Relaxed structures: Fm-3m Pt(111) on P6/mmm La10Si8O3(10-10)

8 cells of Pt(111) on 1 of La10Si8O3(10-10), with [1-21] along [0001]; the film is strained by −1.7% and −3.3% in the plane and +3.5% along its normal. The learned potential PET-MAD placed the film on the substrate, for up to three pairs of terminations. DFT then relaxed up to 6 Å on each side of the interface, with the rest of the substrate held and the rest of the film rigid, and the same atoms of each slab alone.

The interface (La20O6Pt48Si16), relaxed in r2SCAN+rVV10:
90
Lattice="4.6626 0 0 0 10.943 0 0 0 44.8" pbc="T T F"
La 2.332 5.473 6.852
Si 2.328 2.28 6.971
Si 2.33 8.652 6.965
La 4.662 0.001 7.078
O 4.656 5.468 7.429
La 0.002 3.479 8.9
La 4.662 7.466 8.906
Si 2.332 1.182 9.027
Si 2.33 9.749 9.021
Si 2.326 5.471 10.103
La 4.662 10.942 10.956
O 0 2.736 11.713
La 2.331 2.736 11.713
O 0 8.207 11.713
La 2.331 8.207 11.713
La 0 5.471 12.47
Si 2.331 0 13.292
Si 2.331 4.281 14.389
Si 2.331 6.662 14.389
La 0 2.023 14.46
La 0 8.92 14.46
O 0 0 16.451
La 2.331 0 16.451
Si 2.331 3.091 16.451
La 0 5.471 16.451
Si 2.331 7.852 16.451
La 0 2.023 18.442
La 0 8.92 18.442
Si 2.331 4.281 18.513
Si 2.331 6.662 18.513
Si 2.334 0.029 19.519
La 0.007 5.493 20.339
O 0.005 8.063 20.898
O 0.004 2.906 20.953
La 2.329 2.52 21.241
La 2.33 8.488 21.234
Si 2.347 5.517 22.483
La 4.581 0.077 23.11
La 0.003 3.798 23.777
La 0 7.271 23.765
Si 2.277 1.668 24.327
Si 2.273 9.419 24.29
Pt 2.41 5.545 24.876
Pt 0.458 1.516 25.94
Pt 0.464 9.568 25.926
Pt 2.84 0.06 25.951
Pt 2.811 8.062 26.134
Pt 2.802 3.038 26.156
Pt 0.466 4.267 26.508
Pt 0.474 6.839 26.5
Pt 4.39 0.096 28.352
Pt 2.052 1.448 28.443
Pt 2.054 9.684 28.436
Pt 4.375 2.785 28.582
Pt 4.377 8.35 28.565
Pt 2.068 4.199 28.658
Pt 4.353 5.569 28.717
Pt 2.07 6.94 28.654
Pt 1.237 0.103 30.818
Pt 3.568 1.445 30.865
Pt 1.248 2.802 30.932
Pt 1.247 8.349 30.925
Pt 3.568 9.704 30.858
Pt 3.588 4.18 30.957
Pt 1.265 5.577 30.979
Pt 3.588 6.972 30.955
Pt 2.771 0.104 33.248
Pt 0.44 1.472 33.248
Pt 2.771 2.84 33.248
Pt 0.44 4.208 33.248
Pt 2.771 5.576 33.248
Pt 0.44 6.944 33.248
Pt 2.771 8.312 33.248
Pt 0.44 9.68 33.248
Pt 4.322 0.101 35.582
Pt 1.99 1.469 35.582
Pt 4.322 2.837 35.582
Pt 1.99 4.205 35.582
Pt 4.322 5.572 35.582
Pt 1.99 6.94 35.582
Pt 4.322 8.308 35.582
Pt 1.99 9.676 35.582
Pt 1.206 0.103 37.959
Pt 3.538 1.471 37.959
Pt 1.206 2.838 37.959
Pt 3.538 4.206 37.959
Pt 1.206 5.574 37.959
Pt 3.538 6.942 37.959
Pt 1.206 8.31 37.959
Pt 3.538 9.678 37.959

The strained slab of Fm-3m Pt(111) alone (Pt48), relaxed in r2SCAN+rVV10:
48
Lattice="4.6626 0 0 0 10.943 0 0 0 25.6" pbc="T T F"
Pt 1.299 0.155 6.931
Pt 3.63 1.522 6.931
Pt 1.299 2.89 6.931
Pt 3.63 4.258 6.931
Pt 1.299 5.626 6.931
Pt 3.63 6.994 6.931
Pt 1.299 8.362 6.931
Pt 3.63 9.73 6.931
Pt 0.293 1.125 9.3
Pt 2.624 2.492 9.3
Pt 0.293 3.86 9.3
Pt 2.624 5.228 9.3
Pt 0.293 6.596 9.3
Pt 2.624 7.964 9.3
Pt 0.293 9.332 9.3
Pt 2.624 10.7 9.3
Pt 1.53 0.565 11.649
Pt 3.861 1.933 11.649
Pt 1.53 3.301 11.649
Pt 3.861 4.669 11.649
Pt 1.53 6.037 11.649
Pt 3.861 7.404 11.649
Pt 1.53 8.772 11.649
Pt 3.861 10.14 11.649
Pt 2.812 0.103 14.013
Pt 0.48 1.471 14.013
Pt 2.812 2.839 14.013
Pt 0.48 4.207 14.013
Pt 2.812 5.575 14.013
Pt 0.48 6.943 14.013
Pt 2.812 8.31 14.013
Pt 0.48 9.678 14.013
Pt 4.362 0.1 16.347
Pt 2.031 1.468 16.347
Pt 4.362 2.836 16.347
Pt 2.031 4.203 16.347
Pt 4.362 5.571 16.347
Pt 2.031 6.939 16.347
Pt 4.362 8.307 16.347
Pt 2.031 9.675 16.347
Pt 1.247 0.102 18.724
Pt 3.578 1.47 18.724
Pt 1.247 2.837 18.724
Pt 3.578 4.205 18.724
Pt 1.247 5.573 18.724
Pt 3.578 6.941 18.724
Pt 1.247 8.309 18.724
Pt 3.578 9.677 18.724

The interface (La20O6Pt48Si16), relaxed in r2SCAN+rVV10:
90
Lattice="4.6626 0 0 0 10.943 0 0 0 44.8" pbc="T T F"
Si 2.324 1.174 6.901
La 0.006 7.531 6.939
Si 2.327 9.74 6.883
La 4.66 3.403 6.952
Si 2.32 5.46 7.793
La 4.659 10.933 8.575
O 4.659 2.969 9.293
O 0 7.975 9.279
La 2.324 2.675 9.575
La 2.329 8.261 9.571
La 4.661 5.471 10.252
Si 2.323 10.94 11.126
Si 2.331 4.281 12.218
Si 2.331 6.662 12.218
La 0 2.023 12.29
La 0 8.92 12.29
O 0 0 14.28
La 2.331 0 14.28
Si 2.331 3.091 14.28
La 0 5.471 14.28
Si 2.331 7.852 14.28
La 0 2.023 16.271
Si 2.331 4.281 16.342
Si 2.331 6.662 16.342
La 0 8.92 16.271
Si 2.331 0 17.439
La 0 5.471 18.262
O 0 2.736 19.019
La 2.331 2.736 19.019
O 0 8.207 19.019
La 2.331 8.207 19.019
La 4.66 10.941 19.851
Si 2.325 5.471 20.391
Si 2.321 1.204 21.819
La 4.653 3.49 21.768
La 4.653 7.446 21.765
Si 2.322 9.729 21.819
O 4.639 5.467 22.79
La 2.307 5.472 23.819
La 4.659 10.939 23.778
Si 2.329 2.398 24.057
Si 2.331 8.555 24.074
Pt 4.656 2.983 24.808
Pt 4.658 7.948 24.792
Pt 2.25 1.338 26.115
Pt 2.247 9.633 26.123
Pt 2.318 3.997 26.246
Pt 4.623 5.476 26.228
Pt 2.321 6.968 26.24
Pt 4.595 0.018 26.486
Pt 1.47 2.731 28.514
Pt 3.85 4.102 28.498
Pt 1.529 5.484 28.525
Pt 3.85 6.865 28.493
Pt 1.471 8.235 28.511
Pt 1.53 0.012 28.6
Pt 3.814 1.426 28.582
Pt 3.816 9.541 28.578
Pt 3.067 0.011 30.921
Pt 0.742 1.389 30.899
Pt 3.077 2.761 30.881
Pt 0.738 4.12 30.863
Pt 3.063 5.483 30.88
Pt 0.738 6.846 30.861
Pt 3.077 8.204 30.878
Pt 0.742 9.576 30.898
Pt 4.624 0.009 33.218
Pt 2.293 1.377 33.218
Pt 4.624 2.745 33.218
Pt 2.293 4.113 33.218
Pt 4.624 5.481 33.218
Pt 2.293 6.849 33.218
Pt 4.624 8.216 33.218
Pt 2.293 9.584 33.218
Pt 1.512 0.006 35.552
Pt 3.843 1.374 35.552
Pt 1.512 2.741 35.552
Pt 3.843 4.109 35.552
Pt 1.512 5.477 35.552
Pt 3.843 6.845 35.552
Pt 1.512 8.213 35.552
Pt 3.843 9.581 35.552
Pt 3.06 0.008 37.929
Pt 0.728 1.375 37.929
Pt 3.06 2.743 37.929
Pt 0.728 4.111 37.929
Pt 3.06 5.479 37.929
Pt 0.728 6.847 37.929
Pt 3.06 8.215 37.929
Pt 0.728 9.583 37.929
